Relaxed structures from a DFT study of Cu on Ge's site at the 90° Shockley partial in Ge (Fd-3m)

They can include metastable forms and reference structures, such as a clean host or a free molecule. Learned potentials proposed many of the starting structures, and made any amorphous part.

The defect in the dipole's cell (CuGe575), relaxed in r2SCAN:
576
Lattice="19.6782 -19.7375 0.0104 21.9969 19.7375 -0.0297 0 0 16.0607" pbc="T T T"
Ge 20.503 -16.856 0.014
Ge 22.786 -16.021 0.013
Ge 15.738 -13.558 0.009
Ge 22.693 -13.561 0.008
Ge 18.056 -12.735 0.011
Ge 24.974 -12.698 0.005
Ge 11.011 -10.297 0.013
Ge 18.022 -10.266 0.007
Ge 24.945 -10.255 0.001
Ge 20.343 -9.449 0.005
Ge 20.374 -6.985 0.007
Ge 15.731 -6.157 0.001
Ge 22.698 -6.164 0.002
Ge 29.571 -6.212 0.008
Ge 8.613 -6.147 0.008
Ge 29.593 -3.775 0.021
Ge 36.286 -3.768 -0.009
Ge 15.834 -3.687 0.002
Ge 22.806 -3.7 0.003
Ge 3.825 -2.881 0.021
Ge 18.207 -2.876 0.001
Ge 25.136 -2.878 -0.005
Ge 18.528 -0.423 0.009
Ge 1.122 0.413 0.034
Ge 20.865 0.416 -0.009
Ge 35.531 2.846 0.002
Ge 7.675 2.917 -0.005
Ge 21.167 2.87 0.002
Ge 14.363 3.02 0.016
Ge 23.518 3.693 0.003
Ge 37.835 3.712 -0.015
Ge 16.666 3.768 0.003
Ge 30.676 6.048 0.022
Ge 16.725 6.207 0.007
Ge 23.623 6.157 0
Ge 33.009 6.937 -0.011
Ge 19.031 7.009 -0.001
Ge 25.968 6.959 0.005
Ge 25.991 9.432 -0.002
Ge 12.157 9.461 -0.013
Ge 19.048 9.459 0.003
Ge 14.453 10.271 0.023
Ge 21.353 10.281 -0.006
Ge 28.323 10.251 0.009
Ge 21.312 12.741 -0.008
Ge 28.292 12.731 -0.005
Ge 16.705 13.528 -0.01
Ge 23.619 13.56 -0.011
Ge 23.517 16.023 -0.012
Ge 18.871 16.839 -0.011
Ge 31.864 -2.905 0.138
Ge 3.489 -0.416 0.083
Ge 7.95 0.447 0.072
Ge 30.705 3.531 0.102
Ge 14.417 12.708 0.058
Ge 13.928 0.642 0.275
Ge 32.259 -0.484 0.604
Ge 11.607 0.649 1.304
Ge 34.637 -0.577 1.751
Ge 11.046 3.002 1.841
Ge 12.198 -6.084 1.942
Ge 12.233 -3.579 1.875
Ge 24.358 0.396 1.936
Ge 8.718 7.068 1.938
Ge 17.041 -16.85 2.019
Ge 19.338 -16.018 2.023
Ge 19.232 -13.558 2.017
Ge 26.125 -13.527 1.998
Ge 14.523 -12.772 2.016
Ge 21.535 -12.736 2.014
Ge 14.513 -10.282 2.008
Ge 21.498 -10.278 2.01
Ge 28.376 -10.246 1.982
Ge 16.847 -9.453 2.017
Ge 30.69 -9.489 2.003
Ge 9.842 -9.441 2.023
Ge 23.8 -9.449 2.011
Ge 30.675 -7.069 2.01
Ge 16.879 -6.975 2.021
Ge 23.826 -6.999 2.01
Ge 9.845 -6.931 2.011
Ge 19.222 -6.165 2.016
Ge 26.133 -6.189 2.002
Ge 5.031 -3.693 2.034
Ge 19.33 -3.697 2.02
Ge 26.209 -3.744 2.004
Ge 28.514 -2.97 2.039
Ge 35.161 -2.964 2.004
Ge 21.679 -2.874 2.008
Ge 7.353 -2.83 2.043
Ge 14.678 -2.815 1.987
Ge 29.037 -0.584 1.984
Ge 21.981 -0.418 1.99
Ge 17.495 0.425 2.038
Ge 39.348 0.42 1.989
Ge 4.265 2.886 2.014
Ge 17.726 2.884 2.015
Ge 24.686 2.85 1.993
Ge 27.092 3.615 1.991
Ge 34.218 3.586 1.995
Ge 20.05 3.704 2.01
Ge 6.511 3.767 1.98
Ge 13.276 3.899 1.997
Ge 27.15 6.103 1.996
Ge 34.19 6.086 1.99
Ge 20.153 6.164 2.007
Ge 13.302 6.305 2.01
Ge 29.512 6.901 2.035
Ge 15.61 7.043 2.013
Ge 22.475 6.989 2.004
Ge 29.516 9.41 2.011
Ge 15.607 9.473 2.024
Ge 22.504 9.454 2.004
Ge 17.901 10.289 2.007
Ge 24.828 10.271 2.001
Ge 17.854 12.737 2.006
Ge 24.796 12.741 2
Ge 20.146 13.559 2
Ge 27.117 13.574 2.002
Ge 20.036 16.012 1.992
Ge 22.321 16.846 1.992
Ge 22.001 19.31 2.001
Ge 32.946 -6.228 2.089
Ge 15.181 -0.384 2.085
Ge 4.667 0.432 2.088
Ge 31.905 2.572 2.095
Ge 32.889 -3.79 2.158
Ge 7.081 -0.358 2.197
Cu 31.164 0.333 2.484
Ge 11.743 -0.357 3.608
Ge 35.719 0.367 3.828
Ge 11.129 -2.766 3.909
Ge 38.143 -0.43 3.934
Ge 27.754 0.315 3.899
Ge 9.891 3.854 3.862
Ge 9.875 6.278 3.922
Ge 20.511 -16.851 4.03
Ge 22.792 -16.013 4.031
Ge 15.731 -13.578 4.02
Ge 22.69 -13.559 4.022
Ge 18.05 -12.749 4.023
Ge 24.98 -12.729 4.017
Ge 11.009 -10.308 4.026
Ge 18.022 -10.28 4.02
Ge 24.94 -10.283 4.015
Ge 20.342 -9.46 4.018
Ge 27.234 -9.462 3.999
Ge 13.336 -9.429 4.007
Ge 20.375 -6.996 4.018
Ge 27.238 -7.033 4.011
Ge 13.351 -6.924 3.985
Ge 29.55 -6.295 4.021
Ge 22.695 -6.168 4.015
Ge 8.683 -6.06 4.029
Ge 15.712 -6.129 4.026
Ge 29.575 -3.889 4.032
Ge 22.802 -3.709 4.013
Ge 36.296 -3.743 4.027
Ge 15.789 -3.647 4.034
Ge 8.669 -3.537 4.022
Ge 3.796 -2.891 4.03
Ge 18.183 -2.861 4.028
Ge 25.123 -2.887 4.006
Ge 3.469 -0.425 4.036
Ge 25.404 -0.435 3.962
Ge 1.14 0.421 4.01
Ge 20.881 0.414 4.03
Ge 28.225 2.759 4.018
Ge 35.497 2.843 3.978
Ge 14.299 2.909 3.981
Ge 21.179 2.871 4.013
Ge 7.624 3.016 4.014
Ge 16.611 3.715 4.017
Ge 23.532 3.689 3.997
Ge 37.818 3.689 3.994
Ge 16.702 6.171 4.018
Ge 23.635 6.159 4.004
Ge 33.002 6.92 4.004
Ge 19.013 6.986 4.011
Ge 25.983 6.964 3.996
Ge 12.163 7.073 4.014
Ge 19.037 9.441 4.009
Ge 26.01 9.448 4.001
Ge 12.152 9.493 4.02
Ge 14.459 10.268 4.033
Ge 21.342 10.269 4.01
Ge 28.348 10.283 4.008
Ge 21.302 12.73 4.007
Ge 28.34 12.783 4.003
Ge 16.703 13.546 4.017
Ge 23.608 13.55 4.004
Ge 23.496 16.01 3.998
Ge 18.876 16.855 3.993
Ge 18.507 -0.407 4.086
Ge 14.037 0.447 4.064
Ge 30.685 3.484 4.068
Ge 30.667 6.019 4.057
Ge 14.428 12.697 4.059
Ge 31.769 -2.891 4.186
Ge 8.049 0.627 4.299
Ge 31.144 -0.507 4.713
Ge 10.36 0.638 5.342
Ge 28.899 -0.656 5.808
Ge 39.334 0.409 5.94
Ge 10.926 2.98 5.871
Ge 17.02 -16.861 6.034
Ge 19.323 -16.031 6.038
Ge 19.223 -13.568 6.034
Ge 26.124 -13.512 6.038
Ge 14.552 -12.741 6.026
Ge 21.528 -12.745 6.032
Ge 14.527 -10.263 6.012
Ge 21.49 -10.286 6.029
Ge 28.386 -10.258 6.001
Ge 23.793 -9.462 6.021
Ge 30.687 -9.461 6.038
Ge 9.839 -9.449 6.033
Ge 16.859 -9.446 6.024
Ge 16.89 -6.976 6.022
Ge 23.811 -7.014 6.025
Ge 30.679 -7.041 6.047
Ge 9.843 -6.942 6.033
Ge 19.23 -6.166 6.023
Ge 26.114 -6.21 6.017
Ge 12.19 -6.092 6.008
Ge 26.174 -3.776 6.022
Ge 5.013 -3.714 6.026
Ge 19.342 -3.702 6.023
Ge 12.219 -3.588 5.985
Ge 28.471 -3.032 6.013
Ge 21.689 -2.874 6.02
Ge 35.153 -2.905 6.028
Ge 7.315 -2.825 6.018
Ge 22.005 -0.421 6.025
Ge 34.857 -0.438 5.959
Ge 24.348 0.411 5.992
Ge 4.271 2.898 6.028
Ge 17.713 2.877 6.027
Ge 24.662 2.865 6.012
Ge 13.237 3.743 5.997
Ge 20.047 3.697 6.016
Ge 27.044 3.655 5.993
Ge 34.31 3.663 6.021
Ge 6.523 3.79 6.043
Ge 27.13 6.131 6.01
Ge 34.231 6.139 6.009
Ge 13.271 6.19 6.006
Ge 20.151 6.161 6.018
Ge 29.486 6.934 6.028
Ge 8.734 7.046 5.957
Ge 15.575 6.999 6.024
Ge 22.477 6.978 6.012
Ge 15.589 9.443 6.037
Ge 22.503 9.444 6.014
Ge 29.505 9.43 6.019
Ge 17.893 10.257 6.016
Ge 24.828 10.257 6.01
Ge 17.858 12.704 6.008
Ge 24.79 12.727 6.008
Ge 20.142 13.558 6.011
Ge 27.108 13.555 6.008
Ge 20.041 16.019 6.003
Ge 22.329 16.849 6.005
Ge 22.025 19.318 5.981
Ge 32.969 -6.238 6.078
Ge 32.926 -3.81 6.119
Ge 14.632 -2.814 6.067
Ge 6.802 -0.386 6.128
Ge 4.498 0.429 6.067
Ge 17.325 0.431 6.095
Ge 31.995 2.779 6.127
Ge 14.899 -0.346 6.203
Ge 32.571 0.362 6.464
Ge 10.228 -0.391 7.621
Ge 10.85 -2.804 7.916
Ge 27.917 0.338 7.869
Ge 36.024 0.38 7.927
Ge 9.893 3.84 7.912
Ge 20.506 -16.856 8.045
Ge 22.789 -16.02 8.044
Ge 15.734 -13.565 8.04
Ge 22.695 -13.56 8.039
Ge 18.052 -12.738 8.042
Ge 24.975 -12.695 8.037
Ge 11.008 -10.301 8.044
Ge 18.02 -10.269 8.038
Ge 24.947 -10.251 8.033
Ge 13.343 -9.456 8.022
Ge 20.341 -9.451 8.036
Ge 27.249 -9.433 8.008
Ge 13.376 -6.967 7.999
Ge 20.372 -6.986 8.037
Ge 27.268 -6.993 8.024
Ge 15.729 -6.159 8.031
Ge 22.695 -6.164 8.033
Ge 29.576 -6.193 8.048
Ge 8.612 -6.147 8.037
Ge 36.31 -3.787 8.007
Ge 8.525 -3.67 8.027
Ge 15.833 -3.688 8.032
Ge 22.801 -3.7 8.036
Ge 3.824 -2.883 8.049
Ge 18.205 -2.877 8.031
Ge 25.131 -2.879 8.025
Ge 18.532 -0.423 8.037
Ge 25.507 -0.432 7.966
Ge 38.329 -0.431 7.988
Ge 20.87 0.416 8.013
Ge 28.214 2.804 7.986
Ge 35.522 2.82 8.028
Ge 7.676 2.916 8.025
Ge 21.167 2.871 8.028
Ge 14.365 3.02 8.045
Ge 23.518 3.693 8.021
Ge 37.825 3.705 8.024
Ge 16.667 3.77 8.032
Ge 30.651 6.08 8.037
Ge 16.725 6.209 8.034
Ge 23.622 6.157 8.025
Ge 9.868 6.262 7.965
Ge 32.999 6.931 8.015
Ge 12.168 7.036 8.009
Ge 19.033 7.009 8.027
Ge 25.967 6.957 8.022
Ge 25.99 9.431 8.023
Ge 12.16 9.457 8.016
Ge 19.048 9.46 8.028
Ge 28.322 10.249 8.03
Ge 14.457 10.266 8.047
Ge 21.354 10.279 8.022
Ge 21.311 12.74 8.019
Ge 28.291 12.73 8.021
Ge 16.716 13.515 8.013
Ge 23.619 13.558 8.018
Ge 23.515 16.021 8.015
Ge 18.886 16.837 8.014
Ge 29.607 -3.748 8.056
Ge 3.489 -0.417 8.11
Ge 1.124 0.412 8.059
Ge 7.948 0.447 8.103
Ge 30.629 3.579 8.052
Ge 14.425 12.702 8.076
Ge 31.914 -2.972 8.179
Ge 13.93 0.642 8.304
Ge 32.488 -0.636 8.735
Ge 11.608 0.648 9.334
Ge 34.792 -0.626 9.773
Ge 12.233 -3.578 9.905
Ge 11.048 3.001 9.871
Ge 17.046 -16.852 10.049
Ge 19.234 -13.557 10.046
Ge 26.126 -13.529 10.029
Ge 14.504 -12.796 10.046
Ge 21.537 -12.733 10.044
Ge 14.5 -10.299 10.038
Ge 21.502 -10.273 10.04
Ge 28.377 -10.25 10.012
Ge 16.838 -9.464 10.048
Ge 30.692 -9.496 10.031
Ge 23.805 -9.44 10.041
Ge 30.681 -7.078 10.038
Ge 23.832 -6.987 10.04
Ge 9.843 -6.929 10.041
Ge 19.216 -6.169 10.046
Ge 26.141 -6.17 10.032
Ge 12.197 -6.083 9.972
Ge 26.231 -3.716 10.035
Ge 35.216 -3.018 10.041
Ge 21.672 -2.875 10.039
Ge 14.678 -2.815 10.017
Ge 28.794 -0.455 9.992
Ge 21.966 -0.418 10.025
Ge 24.335 0.404 9.974
Ge 39.366 0.42 10.017
Ge 4.266 2.884 10.045
Ge 17.729 2.885 10.045
Ge 24.667 2.858 10.025
Ge 34.172 3.528 10.026
Ge 27.063 3.638 10.02
Ge 20.054 3.704 10.04
Ge 6.512 3.765 10.01
Ge 13.278 3.897 10.026
Ge 27.136 6.12 10.027
Ge 34.159 6.051 10.019
Ge 20.155 6.165 10.037
Ge 13.304 6.302 10.04
Ge 15.612 7.042 10.043
Ge 22.478 6.986 10.034
Ge 8.719 7.065 9.968
Ge 29.509 9.423 10.04
Ge 22.504 9.452 10.034
Ge 17.905 10.284 10.038
Ge 24.829 10.267 10.031
Ge 17.86 12.73 10.036
Ge 24.795 12.738 10.03
Ge 20.15 13.556 10.03
Ge 27.116 13.571 10.031
Ge 20.042 16.009 10.022
Ge 22.325 16.844 10.022
Ge 22.012 19.309 10.031
Ge 19.342 -16.017 10.053
Ge 9.84 -9.438 10.052
Ge 16.873 -6.983 10.051
Ge 32.968 -6.277 10.127
Ge 5.028 -3.695 10.064
Ge 19.324 -3.7 10.051
Ge 28.543 -2.917 10.07
Ge 7.351 -2.831 10.073
Ge 15.185 -0.383 10.115
Ge 4.662 0.43 10.12
Ge 17.501 0.426 10.069
Ge 31.708 2.763 10.132
Ge 29.496 6.921 10.061
Ge 15.61 9.473 10.053
Ge 32.948 -3.855 10.182
Ge 7.078 -0.359 10.227
Ge 31.084 0.357 10.437
Ge 11.744 -0.357 11.637
Ge 11.129 -2.765 11.939
Ge 35.771 0.359 11.863
Ge 9.892 3.852 11.892
Ge 15.728 -13.581 12.048
Ge 24.979 -12.731 12.046
Ge 18.021 -10.282 12.049
Ge 24.938 -10.285 12.044
Ge 20.341 -9.46 12.047
Ge 27.231 -9.468 12.026
Ge 13.334 -9.428 12.037
Ge 20.374 -6.996 12.047
Ge 27.231 -7.04 12.038
Ge 13.35 -6.924 12.014
Ge 29.541 -6.31 12.04
Ge 22.693 -6.166 12.045
Ge 22.799 -3.707 12.042
Ge 25.12 -2.885 12.037
Ge 25.355 -0.427 12.018
Ge 38.175 -0.433 11.969
Ge 1.135 0.419 12.049
Ge 27.671 0.372 11.98
Ge 35.49 2.83 12.008
Ge 14.3 2.909 12.012
Ge 21.179 2.872 12.049
Ge 7.625 3.014 12.044
Ge 16.613 3.715 12.047
Ge 23.533 3.69 12.041
Ge 37.812 3.687 12.016
Ge 16.703 6.172 12.05
Ge 23.634 6.16 12.04
Ge 9.876 6.275 11.951
Ge 33.001 6.924 12.038
Ge 19.015 6.986 12.043
Ge 25.982 6.964 12.04
Ge 12.165 7.068 12.043
Ge 19.037 9.441 12.043
Ge 26.008 9.448 12.038
Ge 12.155 9.486 12.049
Ge 21.343 10.268 12.042
Ge 28.346 10.284 12.045
Ge 21.302 12.728 12.04
Ge 28.338 12.783 12.036
Ge 23.608 13.548 12.036
Ge 23.495 16.009 12.032
Ge 18.891 16.849 12.03
Ge 20.513 -16.852 12.06
Ge 22.793 -16.014 12.061
Ge 22.69 -13.561 12.052
Ge 18.048 -12.75 12.051
Ge 11.007 -10.304 12.055
Ge 8.681 -6.059 12.06
Ge 15.711 -6.13 12.056
Ge 29.562 -3.905 12.054
Ge 36.321 -3.768 12.076
Ge 15.788 -3.647 12.065
Ge 8.668 -3.537 12.053
Ge 3.795 -2.892 12.063
Ge 18.181 -2.861 12.06
Ge 3.466 -0.426 12.071
Ge 18.507 -0.407 12.12
Ge 14.039 0.447 12.094
Ge 20.883 0.415 12.071
Ge 28.175 2.806 12.068
Ge 30.646 6.082 12.103
Ge 14.465 10.254 12.072
Ge 14.441 12.678 12.107
Ge 16.715 13.527 12.056
Ge 31.79 -3.003 12.198
Ge 30.614 3.583 12.166
Ge 8.049 0.625 12.33
Ge 31.215 -0.653 12.718
Ge 10.36 0.638 13.372
Ge 28.919 -0.654 13.795
Ge 10.926 2.98 13.901
Ge 14.528 -10.26 14.042
Ge 28.385 -10.26 14.029
Ge 26.116 -6.208 14.045
Ge 12.191 -6.091 14.038
Ge 26.175 -3.771 14.048
Ge 12.219 -3.588 14.014
Ge 28.478 -3.034 14.036
Ge 7.316 -2.825 14.05
Ge 34.887 -0.442 13.978
Ge 39.322 0.407 13.992
Ge 13.237 3.743 14.028
Ge 34.316 3.672 14.049
Ge 34.235 6.146 14.041
Ge 13.27 6.189 14.038
Ge 8.734 7.045 13.986
Ge 22.477 6.979 14.048
Ge 22.503 9.444 14.048
Ge 24.827 10.258 14.046
Ge 24.79 12.728 14.041
Ge 20.143 13.558 14.046
Ge 27.109 13.556 14.042
Ge 20.042 16.019 14.045
Ge 22.329 16.849 14.042
Ge 22.017 19.317 14.023
Ge 17.02 -16.861 14.059
Ge 19.323 -16.03 14.063
Ge 19.223 -13.568 14.062
Ge 26.124 -13.513 14.068
Ge 14.556 -12.738 14.054
Ge 21.528 -12.745 14.061
Ge 21.49 -10.285 14.058
Ge 23.793 -9.461 14.05
Ge 30.687 -9.467 14.062
Ge 9.84 -9.446 14.065
Ge 16.86 -9.445 14.054
Ge 16.89 -6.975 14.052
Ge 23.812 -7.011 14.053
Ge 30.678 -7.047 14.069
Ge 9.843 -6.941 14.062
Ge 19.231 -6.165 14.054
Ge 32.968 -6.245 14.118
Ge 5.013 -3.714 14.059
Ge 19.342 -3.702 14.054
Ge 21.689 -2.873 14.053
Ge 35.147 -2.912 14.055
Ge 14.632 -2.814 14.097
Ge 22.005 -0.421 14.072
Ge 4.498 0.428 14.1
Ge 17.323 0.431 14.127
Ge 24.35 0.411 14.064
Ge 31.99 2.818 14.147
Ge 4.271 2.897 14.058
Ge 17.712 2.877 14.059
Ge 24.664 2.866 14.061
Ge 20.046 3.697 14.051
Ge 27.048 3.655 14.079
Ge 6.523 3.789 14.072
Ge 27.131 6.132 14.06
Ge 20.15 6.162 14.052
Ge 29.484 6.941 14.095
Ge 15.576 6.996 14.059
Ge 15.591 9.439 14.077
Ge 29.504 9.436 14.063
Ge 17.894 10.255 14.054
Ge 17.859 12.701 14.054
Ge 32.92 -3.817 14.179
Ge 6.802 -0.387 14.16
Ge 14.897 -0.345 14.234
Ge 32.608 0.406 14.383
Ge 10.229 -0.391 15.652
Ge 10.851 -2.804 15.947
Ge 9.893 3.841 15.942
Ge 27.246 -9.438 16.036
Ge 13.378 -6.964 16.029
Ge 25.574 -0.439 16.009
Ge 38.286 -0.433 16.035
Ge 28.042 0.286 15.958
Ge 35.967 0.391 15.993
Ge 28.278 2.767 16.04
Ge 9.867 6.264 15.996
Ge 12.166 7.039 16.04
Ge 13.347 -9.452 16.053
Ge 27.262 -7 16.052
Ge 8.527 -3.67 16.058
